Relaxed point defects in ZnMg3Se4 (Pmn21)

Each is one defect in a periodic cell, named by the atoms that it adds and removes. Nearby atoms may have rearranged, and its site needn't be the most stable one. Unless it was free, the lattice is the bulk crystal's, which may come from another functional.

Se in place of one Mg atom (Mg17Se25Zn6, charge -3, atomic moments summing to 0.6 μB), relaxed in r2SCAN:
48
Lattice="0 7.2161 -6.7627 8.334 0 -6.7627 -8.334 -7.2161 -6.7627" pbc="T T T"
Se -0.486 0.689 -18.09
Zn -0.008 -1.337 -16.962
Se 0.676 2.373 -16.03
Se 0.015 -1.25 -14.504
Se -4.156 -1.077 -14.296
Mg 0.067 1.287 -13.814
Mg 0.013 -6.074 -13.679
Mg -2.057 -2.34 -13.496
Mg 2.127 -2.325 -13.53
Mg 6.268 4.8 -13.5
Zn 4.43 1.126 -13.373
Zn -4.297 1.251 -13.281
Se 2.409 2.408 -13.348
Se -4.088 -5.88 -11.033
Se -6.275 -2.41 -11.047
Se 2.099 -2.247 -11.049
Se -0.081 1.118 -11.042
Se -2.035 -2.319 -10.942
Se 4.427 1.053 -10.894
Se -4.421 1.34 -10.905
Se 6.232 4.7 -10.943
Se 2.109 4.999 -10.874
Mg 2.176 2.366 -10.681
Mg -2.181 2.292 -10.262
Mg -6.191 -4.816 -10.169
Zn 0.101 -1.198 -10.229
Mg -4.177 -1.052 -10.231
Mg 4.201 -1.31 -10.123
Mg 6.375 2.339 -10.09
Mg 4.256 6.168 -10.12
Mg -1.776 -4.742 -9.978
Se 2.22 2.344 -7.795
Se 0.009 5.93 -7.754
Se 0.043 -1.241 -7.691
Se -6.24 -4.801 -7.617
Se -4.1 -1.11 -7.633
Se -2.041 2.373 -7.629
Se 6.222 2.44 -7.564
Se 4.231 -1.101 -7.533
Se -2.341 -4.882 -7.432
Mg 0.107 1.185 -6.891
Mg 2.125 4.75 -6.887
Mg -2.068 -2.438 -6.811
Mg 2.145 -2.343 -6.719
Zn 4.189 1.263 -6.74
Se 0.086 1.13 -4.274
Se -1.972 -2.428 -4.229
Zn 0.01 -1.22 -3.436

Mg in place of one Se atom (Mg19Se23Zn6, charge +2), relaxed in r2SCAN:
48
Lattice="0 7.2161 -6.7627 8.334 0 -6.7627 -8.334 -7.2161 -6.7627" pbc="T T T"
Se 0.001 1.123 -17.621
Zn 0 -1.241 -17.102
Mg 2.072 2.384 -16.844
Se 0.027 -1.228 -14.264
Se -4.203 -1.105 -14.253
Se 2.127 2.466 -14.271
Mg -0.01 -6.07 -13.451
Mg -2.2 -2.472 -13.541
Mg 2.272 -2.437 -13.537
Zn -4.166 1.236 -13.471
Mg -0.01 1.306 -13.544
Zn 4.156 1.266 -13.466
Mg 6.193 4.774 -13.436
Zn 0.024 -1.224 -11.84
Se -4.171 -5.982 -10.991
Se -4.167 1.281 -11.013
Se 4.167 1.25 -11.012
Se -6.272 -2.396 -10.851
Se 1.978 4.844 -10.859
Se -1.95 -2.332 -10.836
Se 1.99 -2.323 -10.843
Se 0 1.05 -10.835
Se 6.276 4.822 -10.842
Mg -6.265 -4.858 -10.068
Mg -2.087 -4.855 -10.081
Mg -4.17 -1.094 -10.119
Mg 4.216 -1.11 -10.077
Mg -2.103 2.425 -10.082
Mg 2.117 2.407 -10.075
Mg 6.267 2.364 -10.066
Mg 4.131 6.062 -10.077
Mg 0.011 -1.172 -9.068
Se -6.206 -4.858 -7.491
Se -2.144 -4.744 -7.506
Se 4.095 -1.162 -7.502
Se -4.07 -1.052 -7.541
Se -2.113 2.322 -7.513
Se 2.108 2.307 -7.507
Se 6.178 2.318 -7.491
Se -0.036 5.951 -7.529
Mg -1.97 -2.291 -6.676
Zn 4.139 1.166 -6.692
Mg 2.066 4.771 -6.689
Mg 1.979 -2.32 -6.648
Mg -0.007 1.114 -6.641
Se -2.013 -2.359 -4.121
Se -0.002 1.074 -4.096
Zn -0.016 -1.226 -3.209

Mg in place of one Se atom (Mg19Se23Zn6, charge +4), relaxed in r2SCAN:
48
Lattice="0 7.2161 -6.7627 8.334 0 -6.7627 -8.334 -7.2161 -6.7627" pbc="T T T"
Se 0.052 1.195 -17.655
Mg 2.414 2.201 -17.271
Zn 0.002 -1.19 -16.766
Se 2.061 2.443 -14.596
Se -4.147 -1.164 -14.296
Se -0.036 -1.203 -14.23
Mg 0.019 -6.036 -13.55
Zn -4.09 1.132 -13.623
Mg -2.142 -2.464 -13.488
Mg 2.105 -2.363 -13.529
Mg 0.016 1.262 -13.549
Zn 4.233 1.23 -13.418
Mg 6.259 4.987 -13.435
Mg 2.605 4.524 -13.271
Zn 0.019 -1.059 -11.262
Se -3.819 1.125 -11.179
Se 0.045 1.267 -11.006
Se 4.12 1.307 -11.01
Se 1.995 -2.412 -10.853
Se 1.95 4.829 -10.898
Se -1.909 -2.456 -10.812
Se -6.304 -2.304 -10.822
Se 6.326 4.911 -10.849
Mg -2.312 -5.055 -10.507
Mg -4.118 -1.184 -10.113
Mg 4.173 -1.076 -10.088
Mg 4.112 5.981 -10.084
Mg -6.336 -4.733 -9.978
Mg 2.079 2.435 -10.018
Mg -1.995 2.479 -10.034
Mg 6.171 2.479 -9.974
Mg 0.048 -3.729 -9.383
Se -2.009 -4.74 -7.822
Se 0.035 6.003 -7.623
Se 4.146 -1.058 -7.544
Se -4.184 -1.027 -7.547
Se 2.073 2.427 -7.481
Se -2.219 2.505 -7.495
Se -6.103 -4.814 -7.411
Se 6.127 2.32 -7.392
Zn 4.024 1.221 -6.668
Mg 2.095 4.878 -6.65
Mg -2.59 -2.654 -6.521
Mg -0.08 1.778 -6.392
Se 3.882 1.127 -4.245
Se -2.048 -2.321 -4.122
Se -0.087 1.2 -3.974
Zn -0.013 -1.147 -3.307

Mg in place of one Se atom (Mg19Se23Zn6, charge -2), loosely relaxed in r2SCAN:
48
Lattice="0 7.2161 -6.7627 8.334 0 -6.7627 -8.334 -7.2161 -6.7627" pbc="T T T"
Se -0.033 1.108 -17.692
Zn -0.089 -1.227 -16.892
Mg 2.003 2.47 -16.663
Zn 3.912 3.374 -15.031
Se -0.062 -1.12 -14.448
Se -4.246 -1.138 -14.335
Mg 0.326 1.46 -13.804
Mg 2.028 -2.34 -13.618
Mg -0.022 -6.059 -13.484
Mg -2.112 -2.278 -13.46
Zn -4.188 1.218 -13.542
Mg 6.022 4.616 -13.467
Mg 2.183 4.243 -13.331
Mg 3.999 1.564 -13.174
Se 1.839 -2.399 -11.091
Se -4.261 1.212 -11.101
Se -4.173 -5.987 -10.975
Se -0.016 1.125 -11.049
Se -6.361 -2.383 -10.916
Se -2.112 -2.327 -10.885
Se 6.237 4.74 -10.896
Se 1.947 4.783 -10.787
Se 4.14 0.997 -10.693
Mg -2.128 2.353 -10.17
Mg 4.113 6.004 -10.16
Mg -6.291 -4.838 -10.133
Mg -2.082 -4.789 -10.102
Zn -0.023 -1.157 -10.111
Mg -4.246 -1.115 -10.088
Mg 2.032 2.305 -10.052
Mg 4.014 -1.532 -9.951
Mg 6.204 2.312 -10.026
Se -6.247 -4.832 -7.577
Se 0.123 -1.439 -7.625
Se -1.876 2.192 -7.591
Se -0.171 5.946 -7.551
Se -2.18 -4.794 -7.549
Se -4.246 -0.966 -7.516
Se 2.127 2.372 -7.459
Se 6.233 2.47 -7.459
Se 4.062 -1.054 -7.386
Mg -2.152 -2.326 -6.793
Mg 0.151 0.939 -6.695
Zn 4.2 1.274 -6.707
Mg 1.987 4.828 -6.741
Se -2.059 -2.398 -4.196
Se -0.031 1.071 -4.112
Zn -0.088 -1.265 -3.251

Mg in place of one Se atom (Mg19Se23Zn6, charge -4), loosely relaxed in r2SCAN:
48
Lattice="0 7.2161 -6.7627 8.334 0 -6.7627 -8.334 -7.2161 -6.7627" pbc="T T T"
Se 0.024 1.149 -17.707
Zn -0.049 -1.186 -16.905
Mg 1.981 2.539 -16.393
Se -0.038 -1.182 -14.485
Se -4.228 -1.148 -14.318
Se -2.13 2.212 -14.316
Mg 3.783 2.579 -14.086
Mg 0.498 1.64 -13.737
Mg 2.024 -2.435 -13.618
Mg -0.031 -6.014 -13.474
Mg -2.087 -2.32 -13.531
Zn -4.179 1.207 -13.452
Mg 6.134 4.867 -13.484
Zn 2.865 0.367 -13.18
Mg 2.202 2.458 -11.288
Se -0.065 1.156 -11.052
Se -4.13 -5.914 -11.045
Se -6.34 -2.356 -11.004
Se 1.952 -2.351 -11.038
Se -2.037 -2.348 -10.957
Se -4.26 1.29 -10.995
Se 6.237 4.847 -10.907
Se 1.959 5.032 -10.865
Se 4.292 1.035 -10.82
Mg -6.24 -4.792 -10.159
Mg -4.187 -1.127 -10.154
Zn 0.007 -1.086 -10.172
Mg -2.023 -4.784 -10.083
Mg -2.069 2.385 -10.132
Mg 6.236 2.389 -10.085
Mg 4.112 6.118 -10.135
Mg 4.09 -1.32 -9.985
Se -0.02 -1.135 -7.701
Se 2.159 2.394 -7.692
Se -6.257 -4.89 -7.599
Se -4.07 -1.489 -7.64
Se -1.918 2.5 -7.583
Se -0.096 6.045 -7.604
Se 6.22 2.436 -7.507
Se 4.019 -1.131 -7.435
Mg 1.788 -2.772 -6.778
Mg -1.924 -2.583 -6.781
Mg 0.118 1.229 -6.778
Zn 4.101 1.248 -6.825
Mg 2.014 4.753 -6.847
Se -2.058 -2.387 -4.187
Se 0.002 1.19 -4.182
Zn -0.081 -1.171 -3.321

Mg in place of one Se atom (Mg19Se23Zn6, charge -1, atomic moments summing to 0.3 μB), loosely relaxed in r2SCAN:
48
Lattice="0 7.2161 -6.7627 8.334 0 -6.7627 -8.334 -7.2161 -6.7627" pbc="T T T"
Se 0.019 1.128 -17.657
Zn -0.047 -1.209 -16.848
Mg 2.121 2.442 -16.828
Zn 3.913 3.463 -15.134
Se -0.047 -1.149 -14.403
Se -4.215 -1.16 -14.329
Mg 2.036 -2.387 -13.591
Mg 0.257 1.36 -13.583
Mg -0.007 -6.047 -13.468
Mg -2.105 -2.345 -13.475
Zn -4.144 1.184 -13.548
Mg 3.703 1.454 -13.366
Mg 2.079 4.331 -13.379
Mg 6.191 4.757 -13.45
Se -4.2 1.155 -11.105
Se -4.161 -5.995 -10.968
Se 1.882 -2.372 -11.042
Se -6.36 -2.399 -10.903
Se -2.093 -2.378 -10.901
Se -0.051 1.11 -10.916
Se 6.274 4.792 -10.884
Se 4.103 1.122 -10.835
Se 1.965 4.792 -10.823
Mg -6.288 -4.85 -10.121
Mg -2.061 -4.814 -10.079
Mg -4.227 -1.182 -10.101
Zn -0.055 -1.208 -10.091
Mg 6.203 2.34 -10.073
Mg -2.154 2.371 -10.114
Mg 4.126 6.007 -10.144
Mg 4.047 -1.34 -10.036
Mg 2.015 2.338 -10.023
Se -6.209 -4.862 -7.556
Se 0.07 -1.405 -7.615
Se -0.068 5.976 -7.587
Se -2.12 -4.821 -7.519
Se -4.248 -1.032 -7.534
Se -2.09 2.274 -7.497
Se 6.21 2.408 -7.492
Se 4.089 -1.119 -7.425
Se 2.105 2.343 -7.448
Mg -2.164 -2.359 -6.754
Mg 0.043 1.003 -6.709
Zn 4.178 1.235 -6.681
Mg 2.036 4.808 -6.718
Se -2.067 -2.386 -4.161
Se -0.038 1.083 -4.128
Zn -0.06 -1.242 -3.295

Mg in place of one Se atom (Mg19Se23Zn6, charge -3, atomic moments summing to 0.4 μB), loosely relaxed in r2SCAN:
48
Lattice="0 7.2161 -6.7627 8.334 0 -6.7627 -8.334 -7.2161 -6.7627" pbc="T T T"
Se -0.043 1.102 -17.702
Zn -0.111 -1.226 -16.88
Mg 2.022 2.374 -16.557
Zn 3.926 3.239 -15.01
Se -4.252 -1.134 -14.366
Se -0.034 -1.083 -14.434
Mg 0.392 1.562 -13.78
Mg 2.007 -2.378 -13.566
Mg -0.061 -6.053 -13.495
Mg -2.101 -2.237 -13.48
Zn -4.177 1.217 -13.549
Mg 5.899 4.614 -13.517
Mg 2.189 4.249 -13.379
Mg 3.931 1.388 -13.275
Se -4.241 1.213 -11.116
Se 1.828 -2.458 -11.041
Se -0.008 1.134 -11.042
Se -4.17 -5.921 -10.928
Se -6.37 -2.354 -10.937
Se -2.108 -2.307 -10.904
Se 6.227 4.74 -10.928
Se 1.967 4.8 -10.8
Se 4.127 0.915 -10.732
Mg -2.123 2.371 -10.152
Mg 4.119 6.036 -10.199
Mg -6.311 -4.798 -10.123
Mg -2.049 -4.755 -10.081
Mg -4.245 -1.103 -10.081
Zn -0.007 -1.142 -10.105
Mg 2.068 2.306 -10.09
Mg 6.158 2.295 -10.077
Mg 4.015 -1.647 -9.818
Se -6.275 -4.848 -7.573
Se 0.122 -1.377 -7.629
Se -1.861 2.202 -7.585
Se -0.222 5.957 -7.56
Se -2.142 -4.831 -7.542
Se -4.212 -1.128 -7.513
Se 2.137 2.427 -7.485
Se 6.236 2.52 -7.5
Se 4.031 -0.929 -7.308
Mg -2.085 -2.378 -6.779
Mg 1.957 4.87 -6.772
Mg 0.165 0.987 -6.706
Zn 4.212 1.362 -6.66
Se -2.042 -2.392 -4.199
Se -0.028 1.081 -4.116
Zn -0.069 -1.27 -3.262

Mg in place of one Se atom (Mg19Se23Zn6, charge -5, atomic moments summing to 0.3 μB), loosely relaxed in r2SCAN:
48
Lattice="0 7.2161 -6.7627 8.334 0 -6.7627 -8.334 -7.2161 -6.7627" pbc="T T T"
Se -0.015 1.144 -17.733
Zn -0.091 -1.188 -16.93
Mg 1.976 2.482 -16.343
Se -0.06 -1.179 -14.518
Se -4.247 -1.116 -14.35
Se -2.089 2.215 -14.307
Mg 3.81 2.492 -14.18
Mg 0.55 1.572 -13.785
Mg -0.046 -5.986 -13.497
Mg -2.104 -2.282 -13.546
Mg 2.02 -2.333 -13.529
Zn -4.18 1.25 -13.472
Mg 6.081 4.856 -13.514
Zn 2.862 0.313 -13.221
Mg 2.269 2.387 -11.399
Se -0.056 1.18 -11.061
Se -4.139 -5.867 -10.981
Se 1.868 -2.468 -10.976
Se -6.349 -2.322 -11.002
Se -2.066 -2.316 -10.974
Se -4.254 1.302 -11.009
Se 6.202 4.82 -10.937
Se 1.962 4.979 -10.907
Se 4.282 0.917 -10.763
Zn 0.004 -1.069 -10.191
Mg 4.089 6.117 -10.177
Mg -6.259 -4.745 -10.121
Mg -2.009 -4.74 -10.068
Mg -4.204 -1.089 -10.116
Mg -2.068 2.39 -10.116
Mg 6.19 2.352 -10.123
Mg 4.015 -1.47 -9.889
Se 0.004 -1.129 -7.701
Se -6.274 -4.816 -7.566
Se -4.031 -1.548 -7.646
Se 2.178 2.435 -7.64
Se -1.876 2.489 -7.57
Se -0.116 6.056 -7.601
Se 6.227 2.49 -7.54
Se 4.037 -1.014 -7.361
Mg 1.888 -2.784 -6.896
Mg -1.883 -2.584 -6.758
Mg 0.154 1.225 -6.762
Zn 4.141 1.333 -6.756
Mg 2.005 4.796 -6.84
Se -2.057 -2.391 -4.169
Se 0.015 1.187 -4.163
Zn -0.054 -1.201 -3.323

Zn in place of one Se atom (Mg18Se23Zn7, charge +4), relaxed in r2SCAN:
48
Lattice="0 7.2161 -6.7627 8.334 0 -6.7627 -8.334 -7.2161 -6.7627" pbc="T T T"
Se 0.073 1.083 -17.871
Zn 0.024 -1.108 -16.813
Se -4.164 -1.168 -14.366
Se -0.088 -1.046 -14.359
Zn -4.152 1.257 -13.934
Mg -0.079 -6.188 -13.675
Mg -2.051 -2.551 -13.719
Mg 1.982 -2.236 -13.559
Zn 4.703 0.894 -13.479
Mg 6.279 4.906 -13.441
Mg -1.442 0.532 -12.851
Zn 1.871 2.334 -12.004
Mg 2.246 -4.925 -11.456
Se -3.781 1.134 -11.318
Se 3.99 1.329 -11.158
Se -1.948 -2.322 -11.112
Se 2.007 4.648 -11.069
Se 2.093 -2.421 -10.974
Se -4.098 -6.028 -10.935
Se 6.398 4.84 -10.914
Se 0.138 1.213 -10.817
Se -6.285 -2.326 -10.744
Mg -1.923 -4.803 -10.275
Zn 0.079 -1.375 -10.167
Mg -4.075 -1.176 -10.218
Mg 4.134 -1.159 -10.194
Mg 6.308 2.41 -10.22
Mg -6.227 -4.814 -10.147
Mg -2.061 2.57 -10.107
Mg 4.283 5.996 -10.15
Mg 2.181 2.53 -9.446
Se -2.069 -4.822 -7.711
Se -0.117 -1.131 -7.743
Se 6.152 2.263 -7.685
Se 0.073 5.834 -7.723
Se -4.181 -1.153 -7.642
Se 4.242 -1.07 -7.627
Se -2.15 2.486 -7.561
Se -6.26 -4.793 -7.471
Se 2.172 2.388 -7.059
Mg -2.125 -2.466 -6.815
Mg 2.05 -1.627 -6.691
Mg -0.086 1.231 -6.703
Zn 4.28 1.169 -6.596
Mg 2.128 4.93 -6.516
Se -2.07 -2.296 -4.265
Se 0.027 1.05 -4.15
Zn -0.093 -1.243 -3.363

Zn in place of one Se atom (Mg18Se23Zn7, charge -2), relaxed in r2SCAN:
48
Lattice="0 7.2161 -6.7627 8.334 0 -6.7627 -8.334 -7.2161 -6.7627" pbc="T T T"
Zn -0.051 0.932 -17.581
Zn -0.006 -1.266 -16.795
Mg -0.057 1.018 -14.714
Se -0.022 -1.504 -14.252
Se -4.175 -1.129 -14.266
Se 2.171 2.363 -14.263
Zn 4.175 1.215 -13.462
Mg 6.284 4.791 -13.477
Mg -2.158 -2.476 -13.389
Mg 2.12 -2.472 -13.415
Zn -4.251 1.212 -13.382
Mg 0.032 -6.019 -13.349
Se -3.836 -5.969 -10.971
Se 4.185 1.239 -10.99
Se -0.052 1.262 -11.015
Se -6.275 -2.517 -10.918
Se 2.034 -2.165 -10.869
Se -4.465 1.339 -10.924
Se 6.299 4.695 -10.927
Se 2.11 4.865 -10.892
Se -2.119 -2.137 -10.844
Mg -2.172 2.356 -10.173
Mg -6.055 -4.921 -10.148
Mg 1.669 -4.534 -10.058
Mg -4.335 -1.079 -10.079
Mg 4.207 -1.126 -10.053
Zn -0.03 -0.968 -10.147
Mg 6.324 2.315 -10.109
Mg 2.032 2.385 -10.126
Mg 4.298 6.045 -10.093
Mg -1.748 -4.504 -9.96
Se 0.007 5.976 -7.667
Se -6.178 -4.864 -7.594
Se -0.001 -1.249 -7.643
Se -2.123 2.346 -7.563
Se 6.191 2.338 -7.561
Se 4.177 -1.155 -7.48
Se -4.19 -1.122 -7.499
Se 2.182 2.336 -7.524
Se -2.24 -4.827 -7.414
Mg 0.019 1.152 -6.763
Mg -2.104 -2.393 -6.704
Mg 2.077 -2.439 -6.703
Zn 4.233 1.183 -6.667
Mg 2.072 4.805 -6.713
Se 0.105 1.077 -4.18
Se -2.041 -2.358 -4.132
Zn 0.041 -1.26 -3.343

Zn in place of one Se atom (Mg18Se23Zn7, charge -4), loosely relaxed in r2SCAN:
48
Lattice="0 7.2161 -6.7627 8.334 0 -6.7627 -8.334 -7.2161 -6.7627" pbc="T T T"
Se -0.05 1.29 -17.663
Zn -0.016 -1.075 -16.898
Se -0.061 -0.948 -14.479
Se -4.317 -1.147 -14.371
Se 2.566 2.356 -14.142
Mg -2.108 -2.265 -13.708
Mg 1.948 -2.334 -13.695
Mg 0.023 2.107 -13.649
Mg 6.326 4.606 -13.558
Zn 4.41 0.977 -13.518
Mg -0.098 -6.034 -13.45
Zn -4.444 1.16 -13.346
Se 2.097 -2.207 -11.186
Se -2.165 -2.145 -11.214
Se 0.013 1.323 -11.131
Se -3.996 -5.823 -10.97
Se -6.387 -2.395 -10.992
Se 4.274 1.174 -10.999
Se -4.453 1.374 -10.898
Se 6.329 4.824 -10.95
Se 2.128 4.854 -10.806
Mg -6.259 -4.903 -10.232
Mg -4.249 -1.085 -10.249
Mg -2.141 2.306 -10.157
Mg 6.391 2.322 -10.196
Mg 2.127 2.358 -10.15
Mg 4.224 6.182 -10.178
Mg 4.121 -1.194 -10.03
Zn -0.005 -1.019 -9.965
Mg 1.704 -4.275 -9.732
Mg -1.627 -4.123 -9.677
Zn 0.026 -2.403 -8.04
Se -4.228 -1.26 -7.69
Se -6.388 -4.847 -7.645
Se -1.881 2.128 -7.571
Se 2.097 2.15 -7.564
Se 6.198 2.432 -7.629
Se 0.012 5.967 -7.609
Se -2.518 -4.893 -7.387
Se 4.352 -1.127 -7.446
Mg -0.014 0.082 -7.201
Mg 2.056 4.622 -6.823
Mg -2.108 -2.38 -6.671
Mg 2.147 -2.343 -6.687
Zn 4.203 1.237 -6.659
Se 0.053 0.997 -4.353
Se -2.078 -2.407 -4.011
Zn 0.007 -1.239 -3.353

Zn in place of one Se atom (Mg18Se23Zn7, charge +3, atomic moments summing to 0.5 μB), relaxed in r2SCAN:
48
Lattice="0 7.2161 -6.7627 8.334 0 -6.7627 -8.334 -7.2161 -6.7627" pbc="T T T"
Se 0.082 1.107 -17.812
Zn 0 -1.136 -16.84
Se -4.16 -1.137 -14.353
Se -0.098 -1.085 -14.377
Zn -4.17 1.272 -13.886
Mg -2.078 -2.549 -13.687
Mg -0.101 -6.161 -13.617
Mg 2.009 -2.195 -13.535
Zn 4.575 1.017 -13.403
Mg 6.274 4.865 -13.444
Mg -1.398 0.578 -12.916
Zn 1.89 2.311 -12.418
Mg 2.25 -4.889 -11.416
Se -3.782 1.169 -11.298
Se -1.943 -2.295 -11.087
Se 2.117 -2.388 -10.955
Se 4.048 1.304 -11.048
Se 2.02 4.716 -10.966
Se -4.111 -5.986 -10.945
Se 0.172 1.211 -10.919
Se 6.357 4.845 -10.902
Se -6.283 -2.315 -10.784
Mg -1.941 -4.774 -10.268
Zn 0.092 -1.295 -10.166
Mg -4.085 -1.149 -10.211
Mg 6.291 2.41 -10.171
Mg 4.219 6.022 -10.16
Mg -6.227 -4.791 -10.123
Mg 4.193 -1.162 -10.127
Mg -1.986 2.546 -10.087
Mg 2.142 2.479 -9.655
Se -2.123 -4.762 -7.706
Se -0.042 -1.197 -7.723
Se 0.05 5.881 -7.685
Se -4.184 -1.071 -7.628
Se 4.189 -1.136 -7.559
Se 6.121 2.256 -7.627
Se -2.093 2.427 -7.532
Se -6.276 -4.763 -7.437
Se 2.157 2.398 -7.221
Mg -2.123 -2.394 -6.791
Mg 2.057 -2.171 -6.77
Mg -0.005 1.154 -6.668
Zn 4.178 1.146 -6.614
Mg 2.12 4.898 -6.576
Se -2.023 -2.303 -4.23
Se 0.033 1.097 -4.113
Zn -0.016 -1.222 -3.352

Zn in place of one Se atom (Mg18Se23Zn7, charge -1, atomic moments summing to 0.4 μB), relaxed in r2SCAN:
48
Lattice="0 7.2161 -6.7627 8.334 0 -6.7627 -8.334 -7.2161 -6.7627" pbc="T T T"
Zn -0.106 0.973 -17.572
Zn -0.044 -1.321 -17.182
Se -0.025 -1.281 -14.479
Se -4.141 -1.108 -14.269
Se 2.146 2.414 -14.229
Mg -0.041 1.14 -13.652
Mg -2.05 -2.402 -13.463
Mg 2.015 -2.411 -13.516
Zn 4.164 1.199 -13.484
Mg 6.245 4.732 -13.531
Mg 0.067 -6.14 -13.444
Zn -4.282 1.219 -13.377
Se -3.811 -5.964 -10.961
Se -6.255 -2.553 -10.966
Se -0.045 1.244 -10.992
Se 4.194 1.211 -11.015
Se 6.243 4.609 -10.981
Se -2.103 -2.153 -10.891
Se 1.996 -2.187 -10.943
Se -4.502 1.329 -10.924
Se 2.119 4.878 -10.87
Mg -6.056 -4.952 -10.155
Mg -2.228 2.368 -10.206
Mg -4.325 -1.095 -10.114
Mg 4.162 -1.145 -10.077
Zn -0.038 -1.045 -10.14
Mg 6.338 2.257 -10.085
Mg 2.096 2.403 -10.14
Mg 4.328 6.055 -10.089
Mg 1.664 -4.525 -10.009
Mg -1.79 -4.492 -9.876
Se -0.007 -1.254 -7.651
Se 0.022 5.894 -7.658
Se -6.208 -4.855 -7.593
Se -2.133 2.296 -7.61
Se -4.223 -1.124 -7.534
Se 4.188 -1.13 -7.505
Se 2.218 2.296 -7.549
Se 6.277 2.354 -7.526
Se -2.239 -4.787 -7.35
Mg 0.029 1.152 -6.769
Mg 2.141 4.755 -6.76
Mg 2.099 -2.372 -6.672
Mg -2.137 -2.329 -6.675
Zn 4.291 1.203 -6.667
Se 0.115 1.057 -4.187
Se -2.047 -2.353 -4.115
Zn 0.042 -1.263 -3.339

Zn in place of one Se atom (Mg18Se23Zn7, charge -3, atomic moments summing to 0.4 μB), loosely relaxed in r2SCAN:
48
Lattice="0 7.2161 -6.7627 8.334 0 -6.7627 -8.334 -7.2161 -6.7627" pbc="T T T"
Se -0.03 1.241 -17.684
Zn 0.004 -1.116 -16.9
Se -0.005 -0.969 -14.466
Se -4.303 -1.126 -14.355
Se 2.478 2.375 -14.207
Mg 0.003 1.757 -13.753
Mg -2.1 -2.269 -13.702
Mg 2.063 -2.294 -13.638
Mg -0.089 -6.002 -13.478
Zn 4.383 1.065 -13.503
Mg 6.266 4.664 -13.538
Zn -4.425 1.183 -13.395
Se -2.137 -2.155 -11.203
Se 0.003 1.357 -11.164
Se 2.076 -2.216 -11.115
Se -3.987 -5.813 -10.978
Se -6.354 -2.382 -10.974
Se 4.244 1.201 -10.997
Se -4.387 1.35 -10.931
Se 6.325 4.843 -10.931
Se 2.109 4.867 -10.749
Mg -6.253 -4.881 -10.215
Mg -4.213 -1.104 -10.214
Mg 6.376 2.34 -10.197
Mg 4.229 6.194 -10.163
Mg -2.119 2.334 -10.123
Mg 2.107 2.365 -10.13
Mg 4.109 -1.169 -10.019
Zn -0.058 -0.923 -10.017
Mg 1.857 -4.466 -9.918
Mg -1.745 -4.289 -9.838
Zn -0.002 -2.423 -8.178
Se -6.363 -4.798 -7.626
Se -4.091 -1.209 -7.634
Se 2.071 2.169 -7.551
Se 6.174 2.426 -7.626
Se -0.02 5.993 -7.575
Se -1.899 2.185 -7.548
Se -2.477 -4.874 -7.435
Se 4.201 -1.161 -7.421
Mg 0.025 0.192 -7.216
Mg 2.04 4.654 -6.81
Zn 4.177 1.215 -6.679
Mg -2.003 -2.437 -6.567
Mg 1.99 -2.387 -6.567
Se 0.053 1.02 -4.332
Se -2.072 -2.378 -3.971
Zn 0.008 -1.195 -3.299

One interstitial Mg atom (Mg37Se48Zn12, charge +2), relaxed in r2SCAN:
97
Lattice="8.334 7.2161 -6.7627 -8.334 7.2161 -6.7627 0 14.4323 6.7627" pbc="T T T"
Se -2.004 12.109 -10.991
Se 2.067 12.309 -11.038
Se 0.005 15.638 -10.955
Zn -0.018 13.334 -10.149
Zn 0.043 20.457 -10.122
Se 2.14 9.528 -7.699
Se 0.015 13.216 -7.698
Se -6.175 9.632 -7.575
Se 6.22 9.642 -7.579
Se -2.143 9.662 -7.577
Se 4.189 13.322 -7.589
Se -4.149 13.358 -7.563
Se -2.128 16.812 -7.579
Se 0.025 20.446 -7.641
Se 2.16 16.838 -7.534
Mg 2.108 12.081 -6.801
Mg 0.014 15.622 -6.78
Zn 4.181 15.653 -6.754
Mg -2.09 19.258 -6.843
Mg 2.115 19.284 -6.768
Mg 0.038 22.843 -6.777
Zn -4.166 8.488 -6.746
Mg -0.074 8.474 -6.704
Zn 4.258 8.49 -6.729
Mg -6.21 12.07 -6.742
Mg -2.086 12.1 -6.742
Mg 6.274 12.087 -6.741
Zn -4.159 15.682 -6.734
Se -4.134 8.531 -4.294
Se 4.174 8.477 -4.311
Se -4.159 15.681 -4.269
Se 4.18 15.71 -4.291
Se -4.121 22.937 -4.31
Se -1.99 4.865 -4.203
Se 2.066 4.873 -4.17
Se 0.027 8.36 -4.175
Se -6.275 12.08 -4.163
Se -2.008 12.104 -4.173
Se 2.043 12.064 -4.241
Se 6.33 12.11 -4.171
Se 0.029 15.597 -4.197
Se -2.096 19.224 -4.241
Se 4.086 22.85 -4.203
Se 2.077 19.393 -4.115
Se 0.1 22.78 -4.122
Mg 4.466 20.357 -3.584
Mg 2.089 24.385 -3.56
Zn -0.173 20.348 -3.476
Zn 0.035 6.03 -3.353
Mg 4.2 6.089 -3.365
Mg -4.079 6.153 -3.395
Mg -6.235 9.65 -3.353
Mg 2.094 9.648 -3.363
Mg -2.041 9.662 -3.38
Mg 6.261 9.67 -3.387
Mg -4.152 13.291 -3.362
Zn 0.029 13.254 -3.413
Mg 4.168 13.295 -3.422
Mg -2.069 16.788 -3.35
Mg 2.097 16.848 -3.371
Mg 6.312 16.772 -3.375
Mg -6.231 16.867 -3.363
Mg -4.155 20.555 -3.403
Mg -2.053 24.111 -3.375
Mg 2.082 21.66 -2.346
Se 0.09 20.487 -0.951
Se 0.029 6.002 -0.904
Se 0.049 13.223 -0.95
Se 4.117 20.579 -0.946
Se -2.12 9.567 -0.818
Se 2.161 9.625 -0.799
Se -4.126 13.328 -0.76
Se 4.182 13.345 -0.841
Se -2.134 16.829 -0.764
Se 2.155 16.806 -0.808
Se 6.226 16.836 -0.794
Se -6.17 16.866 -0.759
Se -4.099 20.601 -0.836
Mg -2.018 12.012 -0.09
Mg -6.206 19.353 -0.083
Mg 0.031 1.223 -0.001
Mg 0.034 8.401 -0.001
Mg 2.124 12.066 -0.004
Mg 0.013 15.596 -0.014
Zn -4.173 15.651 0.011
Zn 4.198 15.651 -0.01
Mg -2.091 19.272 0
Mg 6.28 19.275 -0.033
Mg 2.131 19.184 0.065
Se -1.816 11.963 2.485
Se 0.059 8.337 2.582
Se 2.087 12.095 2.58
Se 0.005 15.592 2.56
Zn 0.09 13.281 3.373
Mg -2.069 16.857 3.381
Mg 2.099 16.854 3.379
Se -0.004 13.264 5.827
